Relaxed point defects in Fe3Pd (Fm-3m)

Each is one defect in a periodic cell, named by the atoms that it adds and removes. Nearby atoms may have rearranged, and its site needn't be the most stable one. Unless it was free, the lattice is the bulk crystal's, which may come from another functional.

One Fe vacancy (Fe47Pd16, net moment 146.2 μB), relaxed in r2SCAN:
63
Lattice="-5.9085 5.9085 -5.9085 5.9085 5.9085 -5.9085 5.9085 -5.9085 -5.9085" pbc="T T T"
Fe 4.432 4.432 -13.298
Fe 2.944 2.944 -11.817
Pd 5.909 2.954 -11.817
Pd 2.954 5.909 -11.817
Fe 1.454 1.454 -10.363
Fe 4.427 1.477 -10.34
Fe 7.39 1.477 -10.34
Fe 1.477 4.427 -10.34
Fe 4.432 4.432 -10.336
Fe 1.477 7.39 -10.34
Pd 0 0 -8.864
Fe 2.944 0 -8.873
Pd 5.909 0 -8.863
Fe 8.873 0 -8.873
Fe 0 2.944 -8.873
Pd 2.954 2.954 -8.863
Fe 5.909 2.965 -8.852
Pd 0 5.909 -8.863
Fe 2.965 5.909 -8.852
Fe 0 8.873 -8.873
Fe 1.477 -1.477 -7.39
Fe 4.432 -1.481 -7.386
Fe 7.386 -1.481 -7.386
Fe -1.477 1.477 -7.39
Fe 1.477 1.477 -7.39
Fe 4.432 1.481 -7.386
Fe 7.386 1.481 -7.386
Fe -1.481 4.432 -7.386
Fe 1.481 4.432 -7.386
Fe 4.454 4.454 -7.363
Fe -1.481 7.386 -7.386
Fe 1.481 7.386 -7.386
Fe 2.965 -2.965 -5.909
Pd 5.909 -2.955 -5.909
Fe 0 0 -5.909
Pd 2.954 0 -5.909
Fe 5.909 0 -5.909
Fe -2.965 2.965 -5.909
Pd 0 2.954 -5.909
Fe 2.965 2.965 -5.909
Pd 5.909 2.955 -5.909
Pd -2.955 5.909 -5.909
Fe 0 5.909 -5.909
Pd 2.955 5.909 -5.909
Fe 4.454 -4.454 -4.454
Fe -4.454 4.454 -4.454
Fe 4.454 4.454 -4.454
Fe 1.477 -1.477 -4.427
Fe 4.432 -1.481 -4.432
Fe -1.477 1.477 -4.427
Fe 1.477 1.477 -4.427
Fe 4.432 1.481 -4.432
Fe -1.481 4.432 -4.432
Fe 1.481 4.432 -4.432
Pd 2.954 -2.954 -2.954
Pd 0 0 -2.953
Pd -2.954 2.954 -2.954
Pd 2.954 2.954 -2.954
Fe 2.944 0 -2.944
Fe 0 2.944 -2.944
Fe 1.454 -1.454 -1.454
Fe -1.454 1.454 -1.454
Fe 1.454 1.454 -1.454

One Pd vacancy (Fe48Pd15, net moment 148 μB), relaxed in r2SCAN:
63
Lattice="-5.9085 5.9085 -5.9085 5.9085 5.9085 -5.9085 5.9085 -5.9085 -5.9085" pbc="T T T"
Fe 4.446 4.446 -16.242
Fe 7.372 1.483 -13.281
Fe 4.446 4.446 -13.301
Fe 7.373 4.426 -13.281
Fe 1.483 7.372 -13.281
Fe 4.426 7.373 -13.281
Pd 2.954 0.038 -11.78
Pd 0.038 2.954 -11.78
Fe 2.955 2.955 -11.838
Pd 5.873 2.955 -11.781
Pd 2.955 5.873 -11.781
Fe 7.393 1.463 -10.354
Fe 10.334 1.463 -10.354
Fe 1.463 7.393 -10.354
Fe 1.463 10.334 -10.354
Fe 7.372 -1.463 -10.334
Fe -1.463 7.372 -10.334
Fe 1.582 1.582 -10.235
Fe 4.33 1.581 -10.237
Fe 1.581 4.33 -10.237
Fe 4.329 4.329 -10.238
Pd 0.038 0.038 -8.864
Fe 2.955 -0.02 -8.862
Pd 5.873 0.036 -8.863
Fe 8.863 0.001 -8.863
Fe -0.02 2.955 -8.862
Fe 5.93 2.954 -8.863
Pd 0.037 5.873 -8.863
Fe 2.954 5.93 -8.863
Pd 5.872 5.872 -8.862
Fe 0.001 8.863 -8.863
Fe 1.581 1.581 -7.488
Fe 4.329 1.58 -7.489
Fe 1.58 4.329 -7.489
Fe 4.327 4.327 -7.491
Fe 4.446 -4.425 -7.371
Fe 4.446 -1.483 -7.371
Fe 7.373 -1.463 -7.391
Fe -4.425 4.446 -7.371
Fe -1.483 4.446 -7.371
Fe -1.463 7.373 -7.391
Fe 2.955 -2.954 -5.909
Fe 0.001 0.001 -5.909
Pd 2.955 0.036 -5.945
Fe 5.909 0.001 -5.909
Fe -2.954 2.955 -5.909
Pd 0.037 2.955 -5.945
Fe 2.954 2.954 -5.888
Pd 5.872 2.956 -5.946
Fe 0.001 5.909 -5.909
Pd 2.956 5.872 -5.946
Fe 1.483 -1.463 -4.445
Fe 4.426 -1.463 -4.445
Fe -1.463 1.483 -4.445
Fe 1.463 1.463 -4.425
Fe -1.463 4.426 -4.445
Pd 2.955 -2.954 -2.954
Fe 2.955 0.001 -2.954
Pd -2.954 2.955 -2.954
Fe 0.001 2.955 -2.954
Pd 2.955 2.955 -2.954
Fe 1.463 1.463 -1.483
Fe 0.001 0.001 0
